Relaxed structures: P6322 SrTa4O11(10-12) on P21/m TiS3(001)

1 cell of SrTa4O11(10-12) on 6 of TiS3(001), with [1-210] along [1-10]; the film is strained by +3.2% and −3.7% in the plane and +0.6% along its normal. The learned potential PET-MAD placed the film on the substrate, for up to three pairs of terminations. DFT then relaxed up to 6 Å on each side of the interface, with the rest of the substrate held and the rest of the film rigid, and the same atoms of each slab alone.

The interface (110 O, 108 S, 10 Sr, 40 Ta and 36 Ti atoms), relaxed in r2SCAN+rVV10:
304
Lattice="3.4028 4.9879 0 -13.6113 9.9758 0 0 0 60.48" pbc="T T F"
S -2.558 1.92 7.577
S 0.845 1.92 7.577
S -5.95 4.876 7.573
S -2.547 4.876 7.573
S 0.856 4.876 7.573
S -9.364 6.908 7.577
S -5.961 6.908 7.577
S -2.558 6.908 7.577
S -12.756 9.864 7.573
S -9.353 9.864 7.573
S -5.95 9.864 7.573
S -9.364 11.896 7.577
Ti -0.851 0.904 9.073
Ti -7.656 5.892 9.073
Ti -4.253 5.892 9.073
Ti -0.851 5.892 9.073
Ti -11.059 10.88 9.073
Ti -7.656 10.88 9.073
S -4.253 3.399 9.973
S -0.85 3.399 9.973
S -11.059 8.387 9.973
S -7.656 8.387 9.973
S -4.253 8.387 9.973
S -11.059 13.375 9.973
S -5.954 5.888 10.837
S -2.551 5.888 10.837
S 0.851 5.888 10.837
S -12.76 10.876 10.837
S -9.357 10.876 10.837
S -5.954 10.876 10.837
Ti -2.552 3.394 11.732
Ti 0.851 3.394 11.732
Ti -9.358 8.382 11.732
Ti -5.955 8.382 11.732
Ti -2.552 8.382 11.732
Ti -9.358 13.37 11.732
S -0.851 2.369 13.221
S -4.254 4.398 13.249
S -0.851 4.398 13.249
S 2.552 4.398 13.249
S -7.656 7.357 13.221
S -4.253 7.357 13.221
S -0.851 7.357 13.221
S -11.059 9.386 13.249
S -7.656 9.386 13.249
S -4.253 9.386 13.249
S -11.059 12.345 13.221
S -7.656 12.345 13.221
S -2.552 3.06 16.31
S 0.851 3.06 16.31
S -5.955 6.018 16.283
S -2.552 6.018 16.283
S 0.851 6.018 16.283
S -9.358 8.047 16.31
S -5.955 8.047 16.31
S -2.552 8.047 16.31
S -12.761 11.006 16.283
S -9.358 11.006 16.283
S -5.955 11.006 16.283
S -9.358 13.035 16.31
Ti -0.851 2.034 17.799
Ti -7.656 7.022 17.799
Ti -4.253 7.022 17.799
Ti -0.851 7.022 17.799
Ti -11.059 12.01 17.799
Ti -7.656 12.01 17.799
S -4.253 4.532 18.696
S -0.851 4.532 18.696
S 2.552 4.532 18.696
S -11.059 9.519 18.696
S -7.656 9.519 18.696
S -4.253 9.519 18.696
S -2.552 2.034 19.572
S 0.851 2.034 19.572
S -9.358 7.022 19.572
S -5.955 7.022 19.572
S -2.552 7.022 19.572
S -9.358 12.01 19.572
Ti -5.955 4.531 20.469
Ti -2.552 4.531 20.469
Ti 0.851 4.531 20.469
Ti -12.761 9.519 20.469
Ti -9.358 9.519 20.469
Ti -5.955 9.519 20.469
S -4.253 3.506 21.958
S -0.851 3.506 21.958
S -4.253 5.535 21.985
S -0.851 5.535 21.985
S 2.552 5.535 21.985
S -11.059 8.494 21.958
S -7.656 8.494 21.958
S -4.253 8.494 21.958
S -11.059 10.523 21.985
S -7.656 10.523 21.985
S -4.254 10.523 21.985
S -11.059 13.482 21.958
S -2.552 2.167 25.02
S 0.851 2.167 25.02
S -2.552 4.196 25.047
S 0.851 4.196 25.047
S -9.358 7.155 25.02
S -5.955 7.155 25.02
S -2.552 7.155 25.02
S -9.358 9.184 25.047
S -5.955 9.184 25.047
S -2.552 9.184 25.047
S -9.358 12.143 25.02
S -9.358 14.172 25.047
Ti -4.253 3.171 26.536
Ti -0.851 3.171 26.536
Ti -11.059 8.159 26.536
Ti -7.656 8.159 26.536
Ti -4.254 8.159 26.536
Ti -11.059 13.147 26.536
S -0.839 0.692 27.41
S -0.866 5.629 27.439
S -7.637 5.673 27.417
S -4.259 5.672 27.436
S -7.656 10.649 27.429
S -11.06 10.675 27.43
S -2.561 3.16 28.31
S 0.85 3.164 28.315
S -9.345 8.179 28.299
S -5.95 8.171 28.31
S -2.555 8.154 28.313
S -9.367 13.151 28.302
Ti -2.594 5.648 29.209
Ti 0.888 5.624 29.169
Ti -5.962 5.682 29.22
Ti -12.763 10.65 29.218
Ti -9.376 10.669 29.194
Ti -5.921 10.7 29.179
S -0.801 6.645 30.606
S -11.026 9.615 30.644
S -7.673 11.749 30.566
S -0.861 1.665 30.677
S 2.541 4.628 30.65
S -4.299 4.653 30.744
S -7.66 6.724 30.679
S -4.242 6.689 30.722
S -4.246 9.684 30.72
S -0.945 4.621 30.845
S -7.54 9.728 30.772
S -11.095 11.643 30.813
O -8.841 8.536 32.932
O -0.249 0.19 33.245
O -1.822 7.354 33.178
O -2.558 3.02 33.436
Ta -0.978 4.015 33.436
O -6.964 11.475 33.439
O 0.268 5.486 33.472
O -7.016 5.878 33.614
Ta -7.489 9.657 33.596
O -11.196 9.465 33.687
O 0.277 2.774 34.007
Sr -3.755 8.467 33.965
Ta -12.447 10.818 34.135
O -6.221 8.526 34.313
Ta -0.589 7.054 34.474
Ta -10.049 8.119 34.54
O -1.738 5.111 34.78
O -10.874 11.929 34.855
O -8.595 9.97 35.016
O -4.685 6.476 35.188
Ta -6.663 6.589 35.238
Sr 1.824 4.338 35.271
O -3.89 3.847 35.538
O -8.55 7.334 35.52
O -8.153 12.378 35.549
O -2.28 7.273 35.776
O -13.017 10.302 35.814
O -3.32 9.793 36.018
Ta -3.244 5.524 36.127
O 0.339 6.206 36.162
Ta -9.623 11.329 36.191
O -10.422 9.441 36.267
O -10.075 13.1 37.098
O -6.38 7.279 37.234
Ta -2.353 8.647 37.308
O -1.862 5.078 37.448
Ta -12.062 9.481 37.424
O 1.069 4.144 37.724
O -4.476 5.192 37.668
O -11.38 11.251 37.724
O -8.583 10.755 37.77
O -3.722 7.51 37.887
Ta -0.102 5.769 37.998
Sr -8.556 8.24 37.971
O -1.007 7.554 38.195
O -11.122 8.262 38.528
O -6.575 4.944 38.767
Ta -5.316 6.788 38.77
Ta -11.315 13.006 38.757
O -10.047 14.845 38.773
O -2.037 1.651 38.994
O -6.025 11.227 39.287
Sr -2.883 4.028 39.472
Ta -7.977 11.506 39.464
O 0.783 2.236 39.734
O -0.601 4.955 39.812
O -7.036 7.06 39.839
O -5.238 8.555 39.758
O -9.852 12.155 39.763
O -7.99 9.594 40.099
Ta -0.637 1.071 40.242
Ta -4.525 10.283 40.194
O -4.386 5.927 40.277
O 2.016 4.193 40.42
O -1.185 2.814 41.187
O -7.685 12.02 41.346
Ta 0.256 4.189 41.426
Ta -7.04 8.418 41.363
O -6.561 4.82 41.519
O 0.94 5.937 41.827
O -5.748 9.901 41.775
O -13.217 10.459 41.819
O -3.637 3.856 41.86
O -8.44 7.231 41.901
Sr -9.899 12.947 42.146
Ta -4.809 5.465 42.159
O -5.717 7.254 42.301
O 1.237 2.945 42.618
Ta -2.359 2.701 42.847
O -1.091 4.54 42.863
O -7.827 9.603 42.858
Ta -6.568 11.447 42.861
O -3.289 6.309 43.085
O -10.681 10.897 43.378
Sr -4.135 8.687 43.562
Ta -12.633 11.177 43.555
O -0.47 6.895 43.825
O -9.893 8.226 43.849
O -0.896 1.85 43.854
O -5.257 4.626 43.903
O -8.288 11.719 43.93
O -9.243 14.253 44.19
Ta -1.89 5.73 44.332
Ta -9.181 9.953 44.285
O -5.638 10.586 44.367
O -2.639 3.864 44.511
O -2.437 7.473 45.278
O -12.34 11.691 45.436
Ta -4.399 3.86 45.517
Ta -8.293 13.076 45.453
O -7.813 9.479 45.61
O -0.858 5.142 45.91
O -3.715 5.608 45.918
O -10.403 9.572 45.866
O -4.89 8.515 45.951
O -9.693 11.889 45.992
Sr -0.943 2.642 46.237
Ta -6.061 10.124 46.25
O -6.969 11.912 46.391
O -3.418 2.616 46.709
Ta -3.611 7.36 46.938
O -12.482 9.274 46.949
O -2.344 9.199 46.954
Ta -11.223 11.118 46.951
O -7.945 5.98 47.176
O 1.678 5.58 47.468
Ta -0.25 5.836 47.671
Sr -8.934 8.433 47.75
O -11.125 12.903 47.835
O -5.13 6.606 47.947
O -2.179 6.601 47.923
O -6.585 9.309 47.988
O 0.643 1.396 48.077
O -0.37 3.927 48.251
Ta 3.092 4.605 48.39
Ta -6.558 5.473 48.379
O -10.345 10.283 48.494
O -3.939 8.614 48.583
O -0.064 6.36 49.469
O -7.032 7.13 49.513
Ta -5.663 8.633 49.513
Ta 0.446 2.736 49.609
O -9.14 14.114 49.721
O 1.786 4.247 49.957
O -5.691 4.863 50.092
O -5.139 10.365 50.132
O -0.857 1.547 50.2
Sr -1.962 7.47 50.26
O -9.582 8.198 50.309
O -3.144 5.282 50.367
Ta -10.966 9.893 50.511
O -11.732 11.664 50.563
O -7.146 9.008 50.821
O -4.538 7.64 50.921
O -0.401 3.991 50.972
Ta 0.874 5.723 51.251
Ta -8.372 7.095 51.26
Ta -4.99 5.917 51.491
O -9.267 10.949 51.465
Ta -2.202 4.501 51.732
O -2.603 2.667 51.784
Sr -10.278 13.324 51.79
O -6.694 6.386 52.133
O -11.457 9.245 52.113
Ta -7.817 10.064 52.149
O -1.047 5.954 52.164
O -6.291 11.159 52.414
O 1.806 4.988 52.59
O -3.924 5.072 52.771
O -8.363 8.476 52.922

The strained slab of P6322 SrTa4O11(10-12) alone (110 O, 10 Sr and 40 Ta atoms), relaxed in r2SCAN+rVV10:
160
Lattice="3.4028 4.9879 0 -13.6113 9.9758 0 0 0 33.6" pbc="T T F"
O -0.051 5.394 6.908
O -8.865 8.943 6.912
O -1.886 7.375 6.974
O -0.347 0.387 7.063
O -2.592 2.953 7.146
O -7.011 11.557 7.177
O -7.135 5.87 7.434
O -11.329 9.402 7.414
Ta -1.027 3.921 7.469
Ta -7.438 9.771 7.7
Sr -3.768 8.481 7.769
Ta -12.465 10.834 7.913
O 0.299 2.795 8.105
O -6.173 8.473 8.082
Ta -0.634 7.043 8.195
Ta -10.164 8.116 8.287
O -10.79 11.887 8.579
O -1.714 5.061 8.726
O -4.71 6.463 8.968
Ta -6.689 6.609 9.012
Sr 1.886 4.35 9.116
O -8.591 7.42 9.234
O -3.914 3.858 9.302
O -8.13 10.157 9.297
O -8.222 12.589 9.468
O -2.293 7.264 9.556
O -12.984 10.29 9.596
O -3.324 9.806 9.815
O 0.341 6.182 9.893
Ta -3.291 5.543 9.951
O -10.354 9.514 9.972
Ta -9.646 11.374 10.034
O -10.136 13.138 10.893
O -6.399 7.278 11.02
Ta -2.359 8.653 11.083
Ta -12.039 9.46 11.175
O -1.88 5.12 11.275
O 1.054 4.156 11.517
O -4.488 5.192 11.472
O -11.368 11.241 11.489
O -3.726 7.501 11.65
O -8.67 10.783 11.645
Sr -8.543 8.28 11.743
Ta -0.102 5.779 11.777
O -0.989 7.574 11.951
O -11.12 8.276 12.319
Ta -11.313 13.02 12.549
O -6.573 4.958 12.559
Ta -5.314 6.802 12.562
O -13.448 9.87 12.564
O -2.035 1.664 12.786
O -6.023 11.24 13.079
Sr -2.881 4.042 13.264
Ta -7.976 11.52 13.255
O 0.785 2.25 13.526
O -0.6 4.969 13.604
O -7.034 7.074 13.631
O -5.236 8.569 13.55
O -9.851 12.169 13.555
O -7.989 9.608 13.891
Ta -0.635 1.085 14.033
Ta -4.524 10.296 13.986
O -4.384 5.941 14.068
O 2.018 4.207 14.212
O -1.183 2.828 14.979
O -7.683 12.034 15.137
Ta 0.258 4.203 15.218
Ta -7.038 8.431 15.154
O -6.559 4.834 15.311
O 0.942 5.951 15.618
O -5.746 9.914 15.567
O -13.215 10.472 15.611
O -3.636 3.87 15.652
O -8.438 7.245 15.693
Sr -9.897 12.961 15.938
Ta -4.807 5.479 15.951
O -5.715 7.267 16.092
O 1.238 2.958 16.41
Ta -2.357 2.715 16.639
O -1.089 4.553 16.655
O -7.825 9.617 16.65
Ta -6.566 11.461 16.652
O -3.288 6.323 16.877
O -10.679 10.911 17.169
Ta -12.631 11.191 17.346
Sr -4.133 8.701 17.354
O -0.894 1.864 17.646
O -0.468 6.909 17.617
O -9.891 8.239 17.641
O -5.255 4.64 17.695
O -8.287 11.733 17.722
O -12.644 9.279 17.982
Ta -1.888 5.744 18.124
Ta -9.179 9.967 18.076
O -5.636 10.6 18.159
O -2.637 3.878 18.303
O -2.435 7.487 19.07
O -12.338 11.705 19.228
Ta -8.291 13.09 19.245
Ta -4.397 3.874 19.309
O -7.811 9.493 19.402
O -0.856 5.155 19.702
O -3.713 5.622 19.709
O -4.888 8.529 19.743
O -10.401 9.585 19.658
O -9.691 11.903 19.784
Sr -0.941 2.656 20.029
Ta -6.059 10.138 20.042
O -6.968 11.926 20.183
O -3.417 2.63 20.501
O -5.745 4.224 20.746
Ta -3.609 7.374 20.73
O -12.481 9.288 20.741
Ta -11.221 11.132 20.743
O -7.943 5.994 20.968
O 1.68 5.594 21.26
Ta -0.248 5.85 21.463
Sr -8.932 8.446 21.542
O -11.123 12.917 21.627
O -5.128 6.62 21.739
O -2.177 6.615 21.715
O -6.583 9.323 21.78
O 0.645 1.409 21.868
O -0.369 3.941 22.042
Ta 3.094 4.619 22.181
Ta -6.556 5.487 22.171
O -10.343 10.297 22.285
O -3.937 8.628 22.374
O -0.062 6.374 23.261
O -7.03 7.144 23.304
Ta -5.661 8.647 23.305
Ta 0.448 2.75 23.401
O -9.138 14.128 23.512
O 1.788 4.261 23.749
O -5.689 4.877 23.884
O -5.137 10.379 23.924
O -0.855 1.56 23.991
Sr -1.96 7.484 24.051
O -9.58 8.212 24.1
O -3.142 5.296 24.159
Ta -10.965 9.907 24.303
O -11.73 11.678 24.355
O -7.144 9.022 24.613
O -4.536 7.654 24.713
O -0.4 4.005 24.763
Ta 0.876 5.737 25.043
Ta -8.37 7.109 25.052
Ta -4.988 5.93 25.282
O -9.265 10.963 25.256
Ta -2.201 4.515 25.524
O -2.601 2.681 25.575
Sr -10.276 13.338 25.582
O -6.692 6.4 25.925
O -11.455 9.258 25.905
Ta -7.816 10.078 25.941
O -1.046 5.968 25.956
O -6.289 11.173 26.206
O 1.807 5.002 26.382
O -3.922 5.085 26.563
O -8.361 8.49 26.714

The interface (110 O, 108 S, 10 Sr, 40 Ta and 36 Ti atoms), relaxed in r2SCAN+rVV10:
304
Lattice="3.4028 4.9879 0 -13.6113 9.9758 0 0 0 60.48" pbc="T T F"
S -2.558 1.92 6.923
S 0.845 1.92 6.923
S -5.95 4.876 6.919
S -2.547 4.876 6.919
S 0.856 4.876 6.919
S -9.364 6.908 6.923
S -5.961 6.908 6.923
S -2.558 6.908 6.923
S -12.756 9.864 6.919
S -9.353 9.864 6.919
S -5.95 9.864 6.919
S -9.364 11.896 6.923
Ti -0.851 0.904 8.419
Ti -7.656 5.892 8.419
Ti -4.253 5.892 8.419
Ti -0.851 5.892 8.419
Ti -11.059 10.88 8.419
Ti -7.656 10.88 8.419
S -4.253 3.399 9.319
S -0.85 3.399 9.319
S -11.059 8.387 9.319
S -7.656 8.387 9.319
S -4.253 8.387 9.319
S -11.059 13.375 9.319
S -5.954 5.888 10.182
S -2.551 5.888 10.182
S 0.851 5.888 10.182
S -12.76 10.876 10.182
S -9.357 10.876 10.182
S -5.954 10.876 10.182
Ti -2.552 3.394 11.078
Ti 0.851 3.394 11.078
Ti -9.358 8.382 11.078
Ti -5.955 8.382 11.078
Ti -2.552 8.382 11.078
Ti -9.358 13.37 11.078
S -0.851 2.369 12.567
S -4.254 4.398 12.594
S -0.851 4.398 12.594
S 2.552 4.398 12.594
S -7.656 7.357 12.567
S -4.253 7.357 12.567
S -0.851 7.357 12.567
S -11.059 9.386 12.594
S -7.656 9.386 12.594
S -4.253 9.386 12.594
S -11.059 12.345 12.567
S -7.656 12.345 12.567
S -5.955 6.018 15.629
S -2.552 6.018 15.629
S 0.851 6.018 15.629
S -12.761 11.006 15.629
S -9.358 11.006 15.629
S -5.955 11.006 15.629
S -2.552 3.06 15.656
S 0.851 3.06 15.656
S -9.358 8.047 15.656
S -5.955 8.047 15.656
S -2.552 8.047 15.656
S -9.358 13.035 15.656
Ti -0.851 2.034 17.145
Ti -7.656 7.022 17.145
Ti -4.253 7.022 17.145
Ti -0.851 7.022 17.145
Ti -11.059 12.01 17.145
Ti -7.656 12.01 17.145
S -4.253 4.532 18.042
S -0.851 4.532 18.042
S 2.552 4.532 18.042
S -11.059 9.519 18.042
S -7.656 9.519 18.042
S -4.253 9.519 18.042
S -2.552 2.034 18.918
S 0.851 2.034 18.918
S -9.358 7.022 18.918
S -5.955 7.022 18.918
S -2.552 7.022 18.918
S -9.358 12.01 18.918
Ti -5.955 4.531 19.815
Ti -2.552 4.531 19.815
Ti 0.851 4.531 19.815
Ti -12.761 9.519 19.815
Ti -9.358 9.519 19.815
Ti -5.955 9.519 19.815
S -4.253 3.506 21.304
S -0.851 3.506 21.304
S -4.253 5.535 21.331
S -0.851 5.535 21.331
S 2.552 5.535 21.331
S -11.059 8.494 21.304
S -7.656 8.494 21.304
S -4.253 8.494 21.304
S -11.059 10.523 21.331
S -7.656 10.523 21.331
S -4.254 10.523 21.331
S -11.059 13.482 21.304
S -2.552 2.167 24.366
S 0.851 2.167 24.366
S -2.552 4.196 24.393
S 0.851 4.196 24.393
S -9.358 7.155 24.366
S -5.955 7.155 24.366
S -2.552 7.155 24.366
S -9.358 9.184 24.393
S -5.955 9.184 24.393
S -2.552 9.184 24.393
S -9.358 12.143 24.366
S -9.358 14.172 24.393
Ti -4.253 3.171 25.882
Ti -0.851 3.171 25.882
Ti -11.059 8.159 25.882
Ti -7.656 8.159 25.882
Ti -4.254 8.159 25.882
Ti -11.059 13.147 25.882
S -4.237 5.649 26.749
S -7.66 5.676 26.745
S -0.852 0.638 26.808
S -0.836 5.667 26.775
S -11.069 10.668 26.773
S -7.661 10.682 26.765
S -9.357 8.172 27.648
S -5.955 8.171 27.639
S -2.545 8.152 27.643
S -2.554 3.15 27.656
S 0.852 3.157 27.666
S -9.36 13.157 27.667
Ti -2.57 5.647 28.532
Ti -5.96 5.687 28.513
Ti -12.716 10.622 28.546
Ti -9.337 10.683 28.539
Ti -5.932 10.67 28.538
Ti 0.808 5.63 28.557
S -4.234 6.697 29.945
S -0.84 1.656 29.977
S -0.881 4.614 30.016
S -7.644 6.686 30.008
S -7.682 9.65 29.979
S -4.209 9.652 29.952
S -11.062 11.672 30.039
S -4.254 4.667 30.08
S -0.856 6.653 30.09
S -11.028 9.641 30.057
S -7.669 11.679 30.091
S 2.526 4.624 30.321
O -5.968 8.351 31.579
O 0.713 3.147 32.445
O -8.968 7.096 32.8
Ta 2.115 4.266 33.024
O -3.741 6.714 33.043
O -0.805 1.123 33.062
O -1.82 3.991 33.102
Ta -5.238 8.197 33.144
O -11.227 10.364 33.254
O -3.869 9.597 33.361
Sr -7.736 12.916 33.467
O -10.323 13.089 33.821
Ta -2.632 5.475 33.857
O -6.272 6.894 34.026
Ta -0.428 2.747 34.057
Ta -8.131 6.327 34.191
O -6.141 9.621 34.239
O 0.871 4.589 34.425
O -1.304 6.588 34.481
O -8.834 10.96 34.76
Ta -10.757 11.067 34.842
O 0.961 1.982 35.108
Sr -2.34 8.949 35.101
O -1.964 1.968 35.189
O -8.125 8.248 35.339
O -3.521 4.852 35.369
O -6.437 11.701 35.395
O -10.857 9.286 35.619
O -0.957 4.071 35.742
Ta -7.402 9.951 35.748
Ta 0.073 5.856 35.817
O -7.279 5.554 35.938
O -0.558 7.581 36.715
Ta -9.871 8.124 36.878
O -10.529 11.723 36.865
Ta -2.547 3.98 37.04
O -6.04 9.512 37.084
O -8.632 9.655 37.323
O 0.974 5.197 37.353
O -1.887 5.713 37.395
O -3.055 8.562 37.412
O -7.874 11.982 37.476
Sr 0.965 2.664 37.618
Ta -4.312 10.268 37.723
O -8.595 7.013 37.915
O -1.63 2.736 38.164
O -3.958 4.331 38.409
Ta -1.823 7.48 38.393
O -10.694 9.394 38.404
Ta -9.435 11.238 38.407
O -6.157 6.1 38.631
O 0.064 0.713 38.924
Ta 1.514 5.98 39.101
Sr -7.002 8.478 39.109
O -0.36 6.629 39.4
O -3.337 6.686 39.371
O -4.721 9.405 39.449
O -9.357 13.005 39.395
O -11.155 11.51 39.476
O 1.502 4.068 39.736
Ta -12.048 9.744 39.831
Ta -4.757 5.521 39.878
O -8.505 10.377 39.913
O -2.103 8.643 40.057
O -5.304 7.264 40.824
O -1.596 1.506 40.982
Ta -11.16 12.867 40.999
Ta -3.864 8.639 41.063
O -10.68 9.27 41.156
O -9.867 14.35 41.412
O 1.052 1.705 41.538
O -3.725 4.933 41.456
O -6.582 5.399 41.464
O -7.757 8.306 41.497
Sr -0.407 7.421 41.783
Ta -8.928 9.915 41.796
O -9.836 11.703 41.937
O -2.883 7.394 42.255
Ta -0.479 0.933 42.497
O 1.665 4.077 42.495
Ta -6.478 7.151 42.484
O -5.211 8.989 42.5
O -7.409 10.759 42.722
O -1.189 5.371 43.015
Ta -3.141 5.651 43.191
Sr -8.255 13.137 43.199
O -0.401 2.7 43.486
O -5.016 6.3 43.491
O -7.992 6.356 43.462
O -9.376 9.076 43.54
O 1.203 6.193 43.567
O -3.154 3.739 43.827
Ta 0.311 4.427 43.921
O -13.16 10.048 44.004
Ta -6.009 10.18 43.969
O -6.759 8.314 44.148
O -6.556 11.923 44.915
Ta -2.204 2.562 45.09
O -2.848 6.165 45.073
O 1.678 3.953 45.247
Ta -8.519 8.31 45.154
O -0.911 4.045 45.503
O -4.978 9.591 45.547
O -0.201 6.363 45.629
O -7.835 10.058 45.554
O -9.009 12.965 45.588
Sr -5.062 7.092 45.874
Ta -10.181 14.574 45.887
O -0.88 1.398 46.028
O -7.538 7.065 46.346
O -2.991 3.748 46.586
Ta -1.731 5.592 46.588
O -9.866 8.66 46.591
Ta -7.731 11.81 46.575
O -12.064 10.43 46.813
O -5.844 5.042 47.105
Ta -4.35 10.272 47.293
Sr 0.531 2.923 47.373
O -1.63 7.382 47.48
O -6.351 11.03 47.603
O -9.304 11.113 47.553
O -10.708 13.735 47.63
O -3.45 5.832 47.707
O -4.499 8.369 47.899
Ta -10.677 9.914 48.004
Ta -4.43 4.081 48.051
O -0.845 4.746 48.137
O -8.031 13.069 48.246
O -7.625 5.771 49.065
Ta -9.778 13.072 49.134
Ta -3.663 7.201 49.257
O -11.085 11.513 49.253
O -3.06 3.589 49.377
O -2.316 8.719 49.585
O -4.997 6.006 49.729
O -9.563 9.335 49.665
O -12.624 9.789 49.786
O -0.085 2.623 49.928
Sr -9.411 6.92 49.987
Ta -1.505 4.381 50.147
O -2.229 6.137 50.218
O 2.346 3.487 50.439
O -8.617 12.036 50.522
O -4.308 8.268 50.822
Ta -6.661 5.235 50.863
Ta -12.525 11.544 50.916
O 0.225 5.427 51.091
O -6.852 7.183 51.134
Ta -9.236 10.409 51.158
Sr -0.858 7.864 51.504
O -5.173 10.404 51.614
O -1.953 3.692 51.745
Ta 1.654 4.534 51.766
O -10.89 10.767 51.927
Ta -5.926 8.633 51.981
O -0.222 0.629 52.055
O -7.876 9.618 52.066
O -5.608 4.687 52.198
O 1.101 2.935 52.533
O -5.459 8.164 53.57

The strained slab of P6322 SrTa4O11(10-12) alone (110 O, 10 Sr and 40 Ta atoms), relaxed in r2SCAN+rVV10:
160
Lattice="3.4028 4.9879 0 -13.6113 9.9758 0 0 0 35.84" pbc="T T F"
O -5.773 8.434 6.794
O 0.536 3.594 8.313
O -9.059 7.052 8.265
O -0.938 1.042 8.445
Ta -5.226 8.17 8.402
O -2.045 3.839 8.543
O -3.743 6.644 8.462
O -3.879 9.538 8.818
O -11.416 10.272 8.79
Sr -7.771 12.824 8.988
Ta 2.095 4.254 9.054
O -6.364 6.904 9.241
Ta -2.645 5.425 9.293
O -10.296 12.885 9.342
Ta -0.683 2.586 9.527
Ta -8.15 6.279 9.594
O -6.169 9.557 9.608
O -1.244 6.511 9.871
O -8.86 10.78 10.161
Ta -10.745 10.973 10.314
O 0.795 1.97 10.504
Sr -2.374 8.902 10.527
O 1.494 4.713 10.68
O -2.147 2.19 10.844
O -3.549 4.865 10.829
O -8.123 8.135 10.8
O -6.483 11.632 10.881
O -0.939 4.143 11.033
O -10.877 9.206 11.103
Ta -7.353 9.82 11.143
O -7.239 5.577 11.379
Ta -0.06 5.853 11.418
O -0.663 7.615 12.179
O -10.564 11.689 12.285
Ta -2.562 3.917 12.433
Ta -9.866 8.079 12.357
O -6.001 9.431 12.5
O -8.621 9.641 12.75
O -1.844 5.675 12.773
O -3.069 8.546 12.867
O 0.777 5.179 12.968
O -7.9 12.008 12.988
Sr 0.986 2.669 13.073
Ta -4.294 10.242 13.156
O -8.603 6.97 13.394
O -1.63 2.731 13.62
Ta -1.823 7.475 13.849
O -3.958 4.326 13.865
O -10.694 9.389 13.86
Ta -9.435 11.233 13.862
O -6.156 6.095 14.086
O 0.064 0.708 14.379
Ta 1.515 5.975 14.556
Sr -7.002 8.473 14.564
O -3.336 6.681 14.826
O -0.36 6.624 14.856
O -4.721 9.4 14.905
O -11.155 11.505 14.931
O -9.357 12.999 14.851
O 1.502 4.063 15.192
Ta -4.756 5.516 15.334
Ta -12.047 9.739 15.286
O -8.505 10.372 15.369
O -2.103 8.638 15.513
O -5.304 7.259 16.279
O -1.596 1.501 16.438
Ta -3.863 8.634 16.519
Ta -11.159 12.862 16.455
O -10.68 9.265 16.612
O -3.725 4.928 16.912
O -6.582 5.394 16.919
O -9.867 14.345 16.868
O 1.052 1.7 16.993
O -7.756 8.301 16.952
Sr -0.407 7.416 17.239
Ta -8.928 9.91 17.252
O -9.836 11.698 17.393
O -2.882 7.389 17.711
Ta -6.478 7.146 17.94
Ta -0.479 0.928 17.953
O 1.665 4.072 17.951
O -5.21 8.984 17.956
O -7.409 10.754 18.177
O -1.188 5.366 18.47
Ta -3.14 5.646 18.647
Sr -8.254 13.132 18.655
O -0.401 2.695 18.941
O -5.015 6.295 18.946
O -7.992 6.352 18.917
O 1.204 6.188 19.022
O -9.376 9.071 18.995
O -3.153 3.734 19.283
Ta 0.311 4.422 19.377
Ta -6.009 10.175 19.424
O -13.16 10.043 19.46
O -6.758 8.309 19.603
O -6.556 11.918 20.37
Ta -2.203 2.557 20.546
O -2.848 6.16 20.529
Ta -8.518 8.305 20.61
O 1.679 3.948 20.702
O -0.911 4.04 20.959
O -4.977 9.586 21.002
O -7.834 10.053 21.01
O -9.009 12.96 21.043
O -0.2 6.358 21.084
Sr -5.062 7.087 21.329
Ta -10.18 14.569 21.342
O -0.88 1.393 21.484
O -7.538 7.06 21.802
O -2.99 3.743 22.041
Ta -1.731 5.587 22.044
O -9.866 8.655 22.047
Ta -7.73 11.805 22.031
O -12.064 10.425 22.268
O -5.844 5.037 22.561
Ta -4.35 10.267 22.749
Sr 0.531 2.918 22.828
O -1.63 7.377 22.936
O -9.304 11.108 23.008
O -6.35 11.025 23.059
O -10.708 13.73 23.085
O -3.45 5.827 23.162
O -4.499 8.364 23.355
Ta -4.43 4.076 23.506
Ta -10.677 9.909 23.46
O -0.845 4.741 23.593
O -8.031 13.064 23.701
O -7.625 5.766 24.52
Ta -9.778 13.067 24.59
Ta -3.663 7.196 24.712
O -11.085 11.508 24.708
O -3.06 3.584 24.832
O -2.316 8.714 25.041
O -9.562 9.33 25.121
O -4.997 6.001 25.185
O -12.623 9.784 25.241
O -0.085 2.618 25.384
Sr -9.411 6.915 25.442
Ta -1.505 4.376 25.602
O -2.228 6.132 25.673
O 2.346 3.482 25.894
O -8.616 12.031 25.978
Ta -6.661 5.23 26.319
O -4.308 8.263 26.277
Ta -12.524 11.539 26.372
O 0.225 5.422 26.546
O -6.852 7.178 26.589
Ta -9.236 10.405 26.614
Sr -0.858 7.859 26.959
O -5.172 10.399 27.069
O -1.953 3.687 27.2
Ta 1.655 4.529 27.222
Ta -5.926 8.628 27.436
O -10.889 10.762 27.382
O -0.221 0.624 27.51
O -7.876 9.613 27.521
O -5.608 4.682 27.654
O 1.101 2.929 27.989
O -5.459 8.159 29.026
